Relaxed structures from a DFT study of the reaction O-GaMe2* → O-Ga(CH2)* + CH4 (hydrogen transfer between ligands; following O-H* + GaMe3 → O-GaMe2* + CH4; the grafted Ga is bonded to one O and one OH of the surface) on α-cristobalite SiO2(101) with 4.9 single silanols per nm²

They can include metastable forms and reference structures, such as a clean host or a free molecule. Learned potentials proposed many of the starting structures, and made any amorphous part.

A slab (CGaH17O64Si32), relaxed in r2SCAN+rVV10 with the first 40 atoms held:
115
Lattice="12.8567 0 0 -2.0524 12.6918 0 0 0 25" pbc="T T F"
H 7.08 2.814 6
H 3.353 5.987 6
H -0.375 9.16 6
H 8.755 12.333 6
H 1.73 0.184 6.474
H 10.859 3.357 6.474
H 7.132 6.53 6.474
H 3.405 9.703 6.474
O 5.86 1.102 7.332
O 2.133 4.275 7.332
O 11.262 7.448 7.332
O 7.535 10.621 7.332
Si 6.589 2.542 7.355
Si 2.862 5.715 7.355
Si -0.866 8.888 7.355
Si 8.264 12.061 7.355
Si 2.254 0.294 7.843
O 9.266 0.518 7.774
Si 11.383 3.467 7.843
O 5.539 3.691 7.774
Si 7.656 6.64 7.843
O 1.812 6.864 7.774
Si 3.929 9.813 7.843
O 10.942 10.037 7.774
O 0 2.816 7.898
O 9.129 5.989 7.898
O 5.402 9.162 7.898
O 1.675 12.335 7.898
Si 5.232 0.017 8.345
O 2.383 1.84 8.29
Si 1.505 3.19 8.345
O 11.512 5.013 8.29
Si 10.634 6.363 8.345
O 7.785 8.186 8.29
Si 6.907 9.536 8.345
O 4.058 11.358 8.29
O 7.806 2.577 8.414
O 4.078 5.75 8.414
O 0.351 8.923 8.414
O 9.48 12.096 8.414
Si 9.107 1.72 8.849
O 10.406 2.677 8.862
Si 5.378 4.894 8.854
O 6.68 5.849 8.862
Si 1.649 8.068 8.86
O 2.955 9.018 8.862
Si 10.775 11.236 8.852
O -0.776 12.189 8.863
O 1.511 3.792 9.845
O 10.643 7.008 9.821
O 6.914 10.187 9.818
O 5.329 0.598 9.852
O 8.913 1.148 10.344
O 10.534 10.658 10.339
O 5.187 4.337 10.356
O 1.448 7.538 10.373
Si 4.531 0.394 11.229
O 9.128 5.382 11.225
O 5.403 8.553 11.223
Si 6.205 9.96 11.241
O 1.631 11.715 11.19
O -0.05 2.192 11.256
Si 0.822 3.562 11.285
Si 9.942 6.783 11.251
O 3.611 1.694 11.449
O 5.19 11.189 11.539
O -0.133 4.824 11.612
O 8.935 8.004 11.57
Si 9.321 1.398 11.889
Si 5.605 4.569 11.905
Si 1.872 7.784 11.921
Si 10.992 10.876 11.877
O -0.404 10.249 12.102
O 10.766 0.762 12.214
O 9.452 2.967 12.238
O 7.078 3.978 12.194
O 3.34 7.175 12.194
O -1.756 12.448 12.232
O 5.7 6.14 12.273
O 1.972 9.347 12.314
Si 12.326 1.131 12.393
O 1.955 3.482 12.44
Si 8.632 4.35 12.381
O 11.093 6.774 12.386
Si 4.894 7.532 12.386
O 7.35 9.973 12.381
Si 1.116 10.724 12.393
O 5.574 0.312 12.52
Si 3.341 2.681 12.722
Si -0.421 5.945 12.746
Si 8.673 9.108 12.73
Si 4.978 12.243 12.748
O 8.183 0.677 12.789
O 4.539 3.775 12.822
O 0.814 6.981 12.848
O 9.933 10.113 12.836
O 8.901 5.034 13.836
O 5.151 8.253 13.829
O 1.286 11.478 13.79
O -0.266 1.783 13.864
O 3.206 1.77 14.031
H 9.816 5.003 14.149
H 6.065 8.236 14.149
O 8.308 8.359 14.13
H 0.642 1.712 14.183
O -0.779 5.221 14.162
H 4.842 10.522 14.174
O 4.893 11.487 14.171
H -0.365 4.372 14.349
H 8.675 7.48 14.279
Ga 4.112 0.25 14.5
H 6.027 0.901 15.978
C 5.122 0.317 16.132
H 3.347 12.009 16.453
H 4.515 0.804 16.895

A slab (CGaH17O64Si32), relaxed in r2SCAN+rVV10 with the first 40 atoms held:
115
Lattice="12.8567 0 0 -2.0524 12.6918 0 0 0 25" pbc="T T F"
H 7.08 2.814 6
H 3.353 5.987 6
H -0.375 9.16 6
H 8.755 12.333 6
H 1.73 0.184 6.474
H 10.859 3.357 6.474
H 7.132 6.53 6.474
H 3.405 9.703 6.474
O 5.86 1.102 7.332
O 2.133 4.275 7.332
O 11.262 7.448 7.332
O 7.535 10.621 7.332
Si 6.589 2.542 7.355
Si 2.862 5.715 7.355
Si -0.866 8.888 7.355
Si 8.264 12.061 7.355
Si 2.254 0.294 7.843
O 9.266 0.518 7.774
Si 11.383 3.467 7.843
O 5.539 3.691 7.774
Si 7.656 6.64 7.843
O 1.812 6.864 7.774
Si 3.929 9.813 7.843
O 10.942 10.037 7.774
O 0 2.816 7.898
O 9.129 5.989 7.898
O 5.402 9.162 7.898
O 1.675 12.335 7.898
Si 5.232 0.017 8.345
O 2.383 1.84 8.29
Si 1.505 3.19 8.345
O 11.512 5.013 8.29
Si 10.634 6.363 8.345
O 7.785 8.186 8.29
Si 6.907 9.536 8.345
O 4.058 11.358 8.29
O 7.806 2.577 8.414
O 4.078 5.75 8.414
O 0.351 8.923 8.414
O 9.48 12.096 8.414
Si 1.63 8.048 8.831
Si 9.107 1.722 8.851
O 10.409 2.674 8.866
Si 5.377 4.905 8.873
O 6.689 5.843 8.858
O 2.943 9 8.864
Si 10.79 11.236 8.863
O -0.778 12.207 8.858
O 1.535 3.848 9.816
O 10.645 7.024 9.815
O 6.956 10.168 9.829
O 5.236 0.618 9.85
O 1.268 7.283 10.205
O 8.918 1.165 10.361
O 5.196 4.478 10.429
O 10.712 10.665 10.378
O 0.064 2.193 11.204
Si 0.84 3.612 11.243
O 5.445 8.538 11.22
Si 4.575 0.441 11.311
O 9.184 5.399 11.255
Si 9.978 6.812 11.261
Si 6.27 9.92 11.265
O 1.671 11.77 11.387
O 3.65 1.721 11.634
O -0.199 4.8 11.577
O 8.975 8.029 11.597
O 5.26 11.165 11.551
Si 1.841 7.575 11.675
O 3.324 6.964 11.77
O 1.964 9.171 11.772
Si 9.389 1.42 11.889
Si -1.725 10.913 11.935
Si 5.601 4.739 11.988
O 10.863 0.842 12.166
O 9.402 2.981 12.272
O 7.075 4.138 12.253
Si 4.697 7.614 12.344
O -1.663 12.496 12.255
O 5.758 0.409 12.434
Si 12.423 1.178 12.369
O 1.981 3.629 12.389
Si 8.648 4.403 12.421
O 11.146 6.818 12.38
O 7.4 9.946 12.425
O -0.278 10.335 12.365
Si 1.338 10.523 12.387
O 5.633 6.28 12.499
Si -0.413 5.925 12.727
Si 5.062 12.284 12.685
O 8.367 0.584 12.842
Si 3.339 2.842 12.763
O 0.879 6.901 12.793
Si 8.772 9.133 12.772
O 9.997 10.185 12.825
O 4.563 3.878 12.89
O 4.412 8.516 13.635
O -0.191 1.885 13.821
O 2.068 10.708 13.804
O 8.942 5.074 13.875
O -0.757 5.2 14.144
O 4.883 11.475 14.144
H 0.713 1.832 14.162
O 2.973 2.136 14.189
H 9.867 5.111 14.157
O 8.646 8.437 14.224
H -0.42 4.306 14.275
H 8.468 7.492 14.262
Ga 3.524 9.854 14.528
H 3.614 1.542 14.586
H 5.72 11.292 14.589
C 3.613 9.721 16.452
H 3.057 8.845 16.785
H 4.646 9.607 16.781
H 3.181 10.605 16.917

A slab (CGaH17O64Si32), relaxed in r2SCAN+rVV10 with the first 40 atoms held:
115
Lattice="12.8567 0 0 -2.0524 12.6918 0 0 0 25" pbc="T T F"
H 7.08 2.814 6
H 3.353 5.987 6
H -0.375 9.16 6
H 8.755 12.333 6
H 1.73 0.184 6.474
H 10.859 3.357 6.474
H 7.132 6.53 6.474
H 3.405 9.703 6.474
O 5.86 1.102 7.332
O 2.133 4.275 7.332
O 11.262 7.448 7.332
O 7.535 10.621 7.332
Si 6.589 2.542 7.355
Si 2.862 5.715 7.355
Si -0.866 8.888 7.355
Si 8.264 12.061 7.355
Si 2.254 0.294 7.843
O 9.266 0.518 7.774
Si 11.383 3.467 7.843
O 5.539 3.691 7.774
Si 7.656 6.64 7.843
O 1.812 6.864 7.774
Si 3.929 9.813 7.843
O 10.942 10.037 7.774
O 0 2.816 7.898
O 9.129 5.989 7.898
O 5.402 9.162 7.898
O 1.675 12.335 7.898
Si 5.232 0.017 8.345
O 2.383 1.84 8.29
Si 1.505 3.19 8.345
O 11.512 5.013 8.29
Si 10.634 6.363 8.345
O 7.785 8.186 8.29
Si 6.907 9.536 8.345
O 4.058 11.358 8.29
O 7.806 2.577 8.414
O 4.078 5.75 8.414
O 0.351 8.923 8.414
O 9.48 12.096 8.414
Si 9.106 1.72 8.849
O 10.406 2.677 8.863
Si 5.378 4.894 8.854
O 6.68 5.849 8.862
Si 1.649 8.068 8.859
O 2.955 9.019 8.862
Si 10.775 11.236 8.852
O -0.776 12.19 8.863
O 1.51 3.793 9.845
O 10.642 7.008 9.822
O 6.914 10.188 9.817
O 5.33 0.598 9.851
O 8.911 1.149 10.345
O 10.537 10.658 10.339
O 5.188 4.338 10.356
O 1.448 7.537 10.372
Si 4.531 0.397 11.229
O 9.131 5.379 11.227
O 5.405 8.552 11.221
Si 6.206 9.959 11.241
O 1.631 11.717 11.193
O -0.051 2.192 11.256
Si 0.821 3.562 11.285
Si 9.943 6.782 11.252
O 3.613 1.698 11.445
O 5.189 11.186 11.541
O -0.134 4.823 11.614
O 8.934 8.001 11.573
Si 9.32 1.396 11.89
Si 5.606 4.569 11.905
Si 1.874 7.784 11.92
Si 10.994 10.876 11.878
O -0.401 10.251 12.107
O 10.766 0.76 12.211
O 9.452 2.964 12.242
O 7.079 3.976 12.194
O 3.342 7.174 12.192
O -1.755 12.448 12.232
O 5.702 6.139 12.274
O 1.975 9.347 12.311
Si 12.325 1.13 12.392
O 1.954 3.482 12.44
Si 8.633 4.348 12.382
O 11.095 6.775 12.386
Si 4.895 7.532 12.385
O 7.352 9.974 12.379
Si 1.12 10.724 12.396
O 5.574 0.315 12.519
Si 3.341 2.682 12.72
Si -0.42 5.946 12.747
Si 8.674 9.107 12.731
Si 4.977 12.242 12.748
O 8.184 0.674 12.79
O 4.539 3.776 12.821
O 0.816 6.981 12.848
O 9.935 10.111 12.835
O 8.899 5.033 13.838
O 5.152 8.254 13.827
O 1.296 11.476 13.794
O -0.268 1.783 13.864
O 3.208 1.767 14.027
O 8.308 8.361 14.132
H 0.638 1.706 14.186
H 9.814 5.001 14.152
O -0.777 5.223 14.164
H 6.065 8.233 14.151
H 4.84 10.52 14.173
O 4.883 11.485 14.171
H -0.364 4.374 14.349
H 8.677 7.484 14.283
Ga 4.123 0.252 14.495
H 6.04 0.94 15.95
C 5.14 0.35 16.121
H 3.377 12.051 16.459
H 4.534 0.849 16.877

A slab (CGaH17O64Si32), relaxed in r2SCAN+rVV10 with the first 40 atoms held:
115
Lattice="12.8567 0 0 -2.0524 12.6918 0 0 0 25" pbc="T T F"
H 7.08 2.814 6
H 3.353 5.987 6
H -0.375 9.16 6
H 8.755 12.333 6
H 1.73 0.184 6.474
H 10.859 3.357 6.474
H 7.132 6.53 6.474
H 3.405 9.703 6.474
O 5.86 1.102 7.332
O 2.133 4.275 7.332
O 11.262 7.448 7.332
O 7.535 10.621 7.332
Si 6.589 2.542 7.355
Si 2.862 5.715 7.355
Si -0.866 8.888 7.355
Si 8.264 12.061 7.355
Si 2.254 0.294 7.843
O 9.266 0.518 7.774
Si 11.383 3.467 7.843
O 5.539 3.691 7.774
Si 7.656 6.64 7.843
O 1.812 6.864 7.774
Si 3.929 9.813 7.843
O 10.942 10.037 7.774
O 0 2.816 7.898
O 9.129 5.989 7.898
O 5.402 9.162 7.898
O 1.675 12.335 7.898
Si 5.232 0.017 8.345
O 2.383 1.84 8.29
Si 1.505 3.19 8.345
O 11.512 5.013 8.29
Si 10.634 6.363 8.345
O 7.785 8.186 8.29
Si 6.907 9.536 8.345
O 4.058 11.358 8.29
O 7.806 2.577 8.414
O 4.078 5.75 8.414
O 0.351 8.923 8.414
O 9.48 12.096 8.414
Si 9.107 1.721 8.849
O 10.407 2.677 8.863
Si 5.378 4.895 8.854
O 6.68 5.849 8.862
Si 1.649 8.068 8.859
O 2.955 9.019 8.862
Si 10.775 11.236 8.852
O -0.776 12.19 8.863
O 1.509 3.793 9.845
O 10.642 7.008 9.822
O 6.914 10.189 9.817
O 5.33 0.596 9.852
O 8.912 1.149 10.345
O 10.536 10.657 10.339
O 5.188 4.341 10.358
O 1.448 7.537 10.372
Si 4.528 0.399 11.229
O 9.127 5.382 11.227
O 5.401 8.553 11.219
Si 6.203 9.96 11.238
O 1.624 11.721 11.194
O -0.056 2.196 11.256
Si 0.818 3.564 11.284
Si 9.941 6.784 11.251
O 3.614 1.703 11.443
O 5.186 11.189 11.535
O -0.136 4.828 11.611
O 8.933 8.004 11.57
Si 9.317 1.399 11.891
Si 5.603 4.573 11.907
Si 1.87 7.787 11.921
Si 10.99 10.878 11.878
O -0.406 10.253 12.111
O 10.762 0.765 12.219
O 9.447 2.967 12.242
O 7.076 3.982 12.2
O 3.338 7.178 12.195
O -1.76 12.451 12.229
O 5.698 6.144 12.277
O 1.97 9.35 12.309
Si 12.323 1.134 12.394
O 1.951 3.485 12.439
Si 8.63 4.352 12.383
O 11.091 6.777 12.386
Si 4.891 7.537 12.385
O 7.347 9.973 12.38
Si 1.115 10.727 12.398
O 5.569 0.313 12.522
Si 3.338 2.685 12.718
Si -0.422 5.948 12.746
Si 8.67 9.108 12.729
Si 4.974 12.241 12.746
O 8.179 0.676 12.789
O 4.536 3.78 12.822
O 0.812 6.984 12.848
O 9.928 10.116 12.835
O 8.901 5.038 13.838
O 5.148 8.265 13.825
O 1.294 11.477 13.796
O -0.265 1.784 13.865
O 3.205 1.768 14.023
H 9.817 5.009 14.149
H 6.06 8.248 14.148
O 8.306 8.36 14.13
H 0.644 1.71 14.181
O -0.779 5.223 14.161
H 4.843 10.512 14.163
O 4.885 11.478 14.166
H -0.368 4.371 14.344
H 8.666 7.477 14.274
Ga 4.127 0.255 14.489
H 6.033 0.959 15.951
C 5.145 0.349 16.112
H 3.4 12.048 16.43
H 4.531 0.821 16.88

A slab (CGaH17O64Si32), relaxed in r2SCAN+rVV10 with the first 40 atoms held:
115
Lattice="12.8567 0 0 -2.0524 12.6918 0 0 0 25" pbc="T T F"
H 7.08 2.814 6
H 3.353 5.987 6
H -0.375 9.16 6
H 8.755 12.333 6
H 1.73 0.184 6.474
H 10.859 3.357 6.474
H 7.132 6.53 6.474
H 3.405 9.703 6.474
O 5.86 1.102 7.332
O 2.133 4.275 7.332
O 11.262 7.448 7.332
O 7.535 10.621 7.332
Si 6.589 2.542 7.355
Si 2.862 5.715 7.355
Si -0.866 8.888 7.355
Si 8.264 12.061 7.355
Si 2.254 0.294 7.843
O 9.266 0.518 7.774
Si 11.383 3.467 7.843
O 5.539 3.691 7.774
Si 7.656 6.64 7.843
O 1.812 6.864 7.774
Si 3.929 9.813 7.843
O 10.942 10.037 7.774
O 0 2.816 7.898
O 9.129 5.989 7.898
O 5.402 9.162 7.898
O 1.675 12.335 7.898
Si 5.232 0.017 8.345
O 2.383 1.84 8.29
Si 1.505 3.19 8.345
O 11.512 5.013 8.29
Si 10.634 6.363 8.345
O 7.785 8.186 8.29
Si 6.907 9.536 8.345
O 4.058 11.358 8.29
O 7.806 2.577 8.414
O 4.078 5.75 8.414
O 0.351 8.923 8.414
O 9.48 12.096 8.414
Si 9.107 1.721 8.849
O 10.406 2.677 8.863
Si 5.378 4.894 8.854
O 6.68 5.849 8.862
Si 1.65 8.068 8.859
O 2.955 9.019 8.861
Si 10.775 11.236 8.852
O -0.776 12.189 8.863
O 1.509 3.791 9.846
O 10.642 7.007 9.822
O 6.914 10.189 9.816
O 5.331 0.597 9.852
O 8.912 1.15 10.345
O 10.535 10.657 10.339
O 5.186 4.338 10.356
O 1.45 7.537 10.372
Si 4.53 0.396 11.228
O 9.131 5.377 11.226
O 5.405 8.551 11.218
Si 6.205 9.959 11.239
O 1.628 11.716 11.19
O -0.053 2.192 11.258
Si 0.82 3.56 11.286
Si 9.943 6.78 11.253
O 3.614 1.698 11.446
O 5.187 11.186 11.537
O -0.134 4.823 11.615
O 8.933 7.999 11.573
Si 9.319 1.396 11.891
Si 5.604 4.57 11.904
Si 1.874 7.785 11.921
Si 10.992 10.874 11.878
O -0.403 10.249 12.104
O 10.764 0.761 12.216
O 9.45 2.964 12.246
O 7.077 3.976 12.191
O 3.342 7.177 12.196
O -1.758 12.446 12.232
O 5.702 6.14 12.273
O 1.973 9.348 12.311
Si 12.324 1.129 12.395
O 1.954 3.48 12.44
Si 8.631 4.348 12.382
O 11.094 6.773 12.388
Si 4.896 7.533 12.385
O 7.351 9.974 12.378
Si 1.116 10.724 12.394
O 5.571 0.309 12.522
Si 3.341 2.682 12.721
Si -0.419 5.946 12.748
Si 8.671 9.106 12.729
Si 4.976 12.238 12.747
O 8.18 0.673 12.789
O 4.538 3.778 12.821
O 0.816 6.982 12.847
O 9.933 10.109 12.835
O 8.894 5.036 13.837
O 5.158 8.257 13.825
O 1.29 11.478 13.791
O -0.267 1.779 13.866
O 3.211 1.769 14.028
H 6.074 8.242 14.142
O 8.301 8.36 14.13
H 0.641 1.703 14.186
H 9.807 5.002 14.156
O -0.773 5.224 14.166
H 4.842 10.513 14.168
O 4.889 11.478 14.169
H 8.665 7.48 14.28
H -0.357 4.376 14.352
Ga 4.126 0.251 14.49
H 6.066 0.877 15.948
C 5.141 0.328 16.117
H 3.335 12.019 16.462
H 4.553 0.855 16.868
